Relaxed structures: F-43m TbNiSb(100) on Fd-3m Ge(100)

4 cells of TbNiSb(100) on 5 of Ge(100), with [01-1] along [01-3]; the film is strained by +0.2% and +0.2% in the plane and +0.1% along its normal. The learned potential PET-MAD placed the film on the substrate, for up to three pairs of terminations. DFT then relaxed up to 6 Å on each side of the interface, with the rest of the substrate held and the rest of the film rigid, and the same atoms of each slab alone.

The interface (80 Ge, 10 H, 28 Ni, 28 Sb and 28 Tb atoms), relaxed in r2SCAN+rVV10:
174
Lattice="4.0008 8.0016 0 -8.0016 4.0008 0 0 0 60.48" pbc="T T F"
H -2.807 2.016 7.799
H -1.188 2.007 7.804
H -6.807 6.016 7.799
H -5.189 6.008 7.804
H -2.807 6.016 7.799
H -1.188 6.008 7.804
H 1.194 6.016 7.799
H 2.812 6.008 7.804
H -2.807 10.017 7.799
H -1.188 10.009 7.804
Ge -3.996 2.009 8.744
Ge 0.005 2.009 8.744
Ge -3.996 6.01 8.744
Ge 0.005 6.01 8.744
Ge -3.996 10.011 8.744
Ge 0.003 0.008 10.121
Ge -3.997 4.009 10.121
Ge 0.003 4.009 10.121
Ge -3.997 8.01 10.121
Ge 0.003 8.01 10.121
Ge -5.998 4.005 11.53
Ge -1.997 4.005 11.53
Ge 2.004 4.005 11.53
Ge -1.997 8.006 11.53
Ge 2.004 8.006 11.53
Ge -1.999 2.005 12.951
Ge -6 6.005 12.951
Ge -1.999 6.005 12.951
Ge 2.001 6.005 12.951
Ge -2 10.006 12.951
Ge -4.001 2 14.368
Ge 0 2 14.368
Ge -4.001 6.001 14.368
Ge 0 6.001 14.368
Ge -4.001 10.002 14.368
Ge 0 0 15.782
Ge -4.001 4.001 15.782
Ge 0 4.001 15.782
Ge -4.001 8.002 15.782
Ge 0 8.002 15.782
Ge -6.001 4.001 17.197
Ge -2 4.001 17.197
Ge 2 4.001 17.197
Ge -2 8.002 17.197
Ge 2 8.002 17.197
Ge -2 2 18.611
Ge -6.001 6.001 18.611
Ge -2 6.001 18.611
Ge 2 6.001 18.611
Ge -2 10.002 18.611
Ge -4.001 2 20.026
Ge 0 2 20.026
Ge -4.001 6.001 20.026
Ge 0 6.001 20.026
Ge -4.001 10.002 20.026
Ge 0 0 21.44
Ge -4.001 4.001 21.44
Ge 0 4.001 21.44
Ge -4.001 8.002 21.44
Ge 0 8.002 21.44
Ge -6.001 4.001 22.855
Ge -2 4.001 22.855
Ge 2 4.001 22.855
Ge -2 8.002 22.855
Ge 2 8.002 22.855
Ge -2 2 24.269
Ge -6.001 6.001 24.269
Ge -2 6.001 24.269
Ge 2 6.001 24.269
Ge -2 10.002 24.269
Ge 0.014 2.014 25.697
Ge -4 6.026 25.686
Ge -0.015 5.952 25.681
Ge 0.005 9.941 25.675
Ge -4.005 10.08 25.677
Ge -4 3.974 27.035
Ge -0.019 7.926 27.1
Ge -4.014 8.077 27.063
Ge -0.003 0.055 27.157
Ge -0.008 3.988 27.159
Ge -5.957 3.99 28.518
Ge -2.02 8.047 28.494
Ge -2.054 3.915 28.552
Ge 2.027 4.077 28.563
Ge 1.96 7.977 28.555
Ge -5.417 6.017 29.745
Ge -2.583 6.014 29.687
Ge -2.851 1.954 29.902
Ge 2.72 6.038 29.992
Ge -1.685 10.01 29.996
Ni 2.025 8.046 31.022
Ni -3.945 5.993 31.448
Tb -3.698 10.855 32.411
Tb -1.739 4.86 32.521
Tb -6.145 7.123 32.533
Tb -0.144 9.128 32.487
Sb -0.967 1.843 32.587
Sb 1.112 6.149 32.587
Sb -2.993 7.861 32.736
Sb -4.854 4.126 32.753
Ni -2.919 2.97 34.19
Ni -6.926 4.96 34.17
Ni -0.931 7.004 34.172
Ni -4.924 9.026 34.17
Sb -1.907 4.979 35.719
Tb 1.083 6.001 35.75
Sb -5.936 6.997 35.718
Sb 0.072 8.989 35.72
Sb -3.917 10.99 35.7
Tb -0.924 1.973 35.752
Tb -4.925 3.985 35.797
Tb -2.925 7.991 35.788
Ni 0.079 3.987 37.319
Ni -3.922 5.988 37.319
Ni 2.079 7.988 37.319
Ni -1.922 9.989 37.319
Sb -0.921 1.987 38.9
Sb -4.922 3.987 38.9
Tb -1.922 4.987 38.9
Sb 1.079 5.988 38.9
Tb -5.923 6.988 38.9
Sb -2.922 7.988 38.9
Tb 0.079 8.988 38.9
Tb -3.922 10.989 38.9
Ni -2.922 2.987 40.48
Ni -6.923 4.987 40.48
Ni -0.921 6.988 40.48
Ni -4.922 8.988 40.48
Tb -0.921 1.987 42.061
Tb -4.922 3.987 42.061
Sb -1.922 4.987 42.061
Tb 1.079 5.988 42.061
Sb -5.923 6.988 42.061
Tb -2.922 7.988 42.061
Sb 0.079 8.988 42.061
Sb -3.922 10.989 42.061
Ni 0.079 3.987 43.642
Ni -3.922 5.988 43.642
Ni 2.079 7.988 43.642
Ni -1.922 9.989 43.642
Sb -0.921 1.987 45.222
Sb -4.922 3.987 45.222
Tb -1.922 4.987 45.222
Sb 1.079 5.988 45.222
Tb -5.923 6.988 45.222
Sb -2.922 7.988 45.222
Tb 0.079 8.988 45.222
Tb -3.922 10.989 45.222
Ni -2.922 2.987 46.803
Ni -6.923 4.987 46.803
Ni -0.921 6.988 46.803
Ni -4.922 8.988 46.803
Tb -0.914 1.986 48.366
Tb -4.924 3.993 48.365
Sb -1.921 4.981 48.364
Tb 1.077 5.993 48.365
Sb -5.917 6.996 48.364
Tb -2.914 7.987 48.366
Sb 0.085 8.997 48.364
Sb -3.921 10.983 48.364
Ni 0.082 3.991 49.924
Ni -3.918 5.99 49.925
Ni 2.083 7.991 49.925
Ni -1.918 9.992 49.924
Sb -0.907 1.988 51.541
Sb -4.926 3.997 51.542
Tb -1.954 4.916 51.497
Sb 1.075 5.997 51.542
Tb -5.878 7.07 51.493
Sb -2.908 7.989 51.541
Tb 0.124 9.071 51.493
Tb -3.954 10.917 51.497
Ni -6.92 4.99 52.663
Ni -0.918 6.99 52.663

The strained slab of F-43m TbNiSb(100) alone (28 Ni, 28 Sb and 28 Tb atoms), relaxed in r2SCAN+rVV10:
84
Lattice="4.0008 8.0016 0 -8.0016 4.0008 0 0 0 34.56" pbc="T T F"
Ni -3.921 5.996 6.726
Ni 2.08 7.997 6.726
Sb -0.922 1.995 7.793
Sb -4.922 3.998 7.793
Tb -1.841 4.957 7.834
Sb 1.08 5.998 7.793
Tb -6.003 7.038 7.834
Sb -2.922 7.996 7.793
Tb -0.002 9.038 7.834
Tb -3.842 10.958 7.834
Ni -2.921 2.996 9.423
Ni -6.921 4.997 9.423
Ni -0.92 6.997 9.423
Ni -4.921 8.997 9.423
Tb -0.925 1.986 10.966
Tb -4.916 4.006 10.966
Sb -1.912 4.992 10.964
Tb 1.085 6.007 10.966
Sb -5.93 7.001 10.964
Tb -2.926 7.987 10.966
Sb 0.072 9.002 10.964
Sb -3.912 10.993 10.964
Ni 0.081 3.996 12.538
Ni -3.919 5.997 12.538
Ni 2.082 7.997 12.538
Ni -1.919 9.997 12.538
Sb -0.919 1.996 14.118
Sb -4.92 3.996 14.118
Tb -1.919 4.996 14.118
Sb 1.082 5.996 14.118
Tb -5.92 6.997 14.118
Sb -2.919 7.997 14.118
Tb 0.081 8.997 14.118
Tb -3.919 10.998 14.118
Ni -2.919 2.996 15.699
Ni -6.92 4.996 15.699
Ni -0.919 6.997 15.699
Ni -4.92 8.997 15.699
Tb -0.919 1.996 17.28
Tb -4.92 3.996 17.28
Sb -1.919 4.996 17.28
Tb 1.082 5.996 17.28
Sb -5.92 6.997 17.28
Tb -2.919 7.997 17.28
Sb 0.081 8.997 17.28
Sb -3.919 10.998 17.28
Ni 0.081 3.996 18.86
Ni -3.919 5.997 18.86
Ni 2.082 7.997 18.86
Ni -1.919 9.997 18.86
Sb -0.919 1.996 20.441
Sb -4.92 3.996 20.441
Tb -1.919 4.996 20.441
Sb 1.082 5.996 20.441
Tb -5.92 6.997 20.441
Sb -2.919 7.997 20.441
Tb 0.081 8.997 20.441
Tb -3.919 10.998 20.441
Ni -2.919 2.996 22.022
Ni -6.92 4.996 22.022
Ni -0.919 6.997 22.022
Ni -4.92 8.997 22.022
Tb -0.911 1.994 23.584
Tb -4.921 4.002 23.584
Sb -1.918 4.99 23.583
Tb 1.08 6.002 23.584
Sb -5.914 7.005 23.582
Tb -2.912 7.996 23.584
Sb 0.087 9.005 23.582
Sb -3.919 10.992 23.583
Ni 0.085 3.999 25.142
Ni -3.916 5.999 25.144
Ni 2.085 8 25.144
Ni -1.916 10.001 25.142
Tb -1.951 4.925 26.715
Tb -5.875 7.079 26.712
Tb 0.126 9.079 26.712
Tb -3.951 10.926 26.715
Sb -0.905 1.997 26.76
Sb -4.924 4.006 26.761
Sb 1.078 6.006 26.761
Sb -2.905 7.998 26.76
Ni -6.917 4.998 27.882
Ni -0.916 6.999 27.882
